Relaxed structures: Hg0.1875Zn0.8125S0.25Se0.75/ZnSe on GaAs(001)

Each layer is strained to the substrate's lattice, and an alloy is one quasirandom cell.

Bulk Hg0.1875Zn0.8125S0.25Se0.75, strained in its (001) plane (3 Hg, 4 S, 12 Se and 13 Zn atoms), relaxed in r2SCAN+rVV10:
32
Lattice="7.9917 0 0 0 7.9917 0 0 0 11.3945" pbc="T T T"
Zn 0.036 3.911 0.63
Zn 3.967 3.911 0.639
Hg 0.091 0.053 0.688
Zn 3.913 0.092 0.69
Se 5.998 3.833 1.973
Se 5.884 0.146 2.115
Se 2.006 3.97 2.094
S 2.126 0.031 2.228
Hg 5.937 5.936 3.522
Zn 2.045 6.027 3.464
Zn 1.977 1.977 3.554
Zn 6.024 2.038 3.622
S 0.015 2.122 4.855
Se 3.986 2.007 4.995
Se 0.132 5.887 4.963
Se 3.857 6.002 5.115
Hg -0.001 0.092 6.4
Zn 0.027 3.908 6.386
Zn 3.974 0.043 6.459
Zn 3.975 3.966 6.45
Se 6 3.964 7.824
Se 1.995 3.947 7.855
Se 2.093 0.036 7.991
Se 5.885 0.035 7.97
Zn 2.035 5.951 9.251
Zn 5.959 5.961 9.258
Zn 2.026 2.034 9.369
Zn 5.96 2.038 9.374
S 0.013 2.105 10.561
Se 0.008 5.883 10.594
S 3.97 2 10.69
Se 3.988 5.996 10.732

A superlattice of the two layers (5 Hg, 6 S, 42 Se and 43 Zn atoms), relaxed in r2SCAN:
96
Lattice="7.9917 0 0 0 7.9917 0 0 0 34.0221" pbc="T T T"
Zn 3.961 3.966 0.635
Hg 0.094 0.006 0.724
Zn 3.903 0.032 0.747
Zn 0.038 3.971 0.67
Se 5.987 3.841 1.983
Se 5.884 0.122 2.149
Se 2.013 3.985 2.12
S 2.118 0.011 2.276
Zn 2.037 6.018 3.518
Zn 1.974 1.976 3.571
Zn 6.022 2.034 3.63
Hg 5.922 5.916 3.567
S 0.01 2.112 4.873
Se 3.986 2 5.01
Se 0.12 5.876 5.002
Se 3.85 5.995 5.158
Hg 7.979 0.085 6.431
Zn 0.022 3.894 6.409
Zn 3.971 0.045 6.485
Zn 3.973 3.951 6.471
Se 5.994 3.946 7.844
Se 1.992 3.928 7.872
Se 2.089 0.024 8.017
Se 5.875 0.025 8.001
Zn 2.037 5.93 9.265
Zn 5.944 5.94 9.275
Zn 2.024 2.025 9.393
Zn 5.956 2.029 9.403
S 0.009 2.093 10.577
Se 0.002 5.862 10.596
S 3.966 2.002 10.717
Se 3.982 5.976 10.759
Zn 0.031 3.9 12.031
Hg 0.079 0.026 12.083
Zn 3.908 0.085 12.09
Zn 3.964 3.901 12.083
Se 6.015 3.821 13.403
Se 5.88 0.143 13.51
Se 1.98 3.961 13.517
S 2.119 0.025 13.614
Hg 5.979 5.939 14.923
Zn 2.024 6.031 14.862
Zn 1.97 1.956 14.957
Zn 6.06 2.014 15.038
S 0.031 1.99 16.325
Se 3.992 2.011 16.362
Se 0.141 6 16.412
Se 3.862 5.984 16.461
Zn 0.024 0.082 17.714
Zn 0.037 3.913 17.697
Zn 3.975 0.029 17.788
Zn 3.966 3.968 17.812
Se 6.016 0.019 19.132
Se 6.025 3.989 19.123
Se 1.981 0.037 19.188
Se 1.971 3.969 19.199
Zn 6.018 5.998 20.529
Zn 1.999 2 20.626
Zn 6.007 2.009 20.558
Zn 1.982 6.004 20.557
Se 4.008 6 21.941
Se 4.019 2.007 21.986
Se 7.981 2.008 21.999
Se 7.988 6.003 21.976
Zn 0 0.004 23.389
Zn 0.004 4.012 23.392
Zn 4.011 4.018 23.377
Zn 4.008 7.986 23.374
Se 2.005 0.013 24.785
Se 5.998 0.012 24.792
Se 2.008 4.013 24.79
Se 5.999 4.014 24.798
Zn 1.998 2.013 26.2
Zn 6.005 2.012 26.199
Zn 1.996 6.013 26.2
Zn 6.007 6.014 26.199
Se 0.001 2.013 27.62
Se 4.003 2.003 27.6
Se 0 6.009 27.615
Se 4.004 6.019 27.593
Zn 4.002 0.011 29.02
Zn 7.982 0.011 29.03
Zn 4.013 4.016 28.978
Zn 7.974 4.017 29.033
Se 5.987 0.008 30.449
Se 2.023 4.015 30.383
Se 5.966 4.015 30.436
Se 2.002 7.981 30.421
Zn 2.022 2.018 31.772
Zn 2.029 5.978 31.833
Zn 5.962 2.014 31.852
Zn 5.957 6.007 31.869
Se 0.028 2.095 33.151
Se 0.012 5.887 33.195
Se 3.953 1.971 33.257
Se 3.975 6.022 33.324
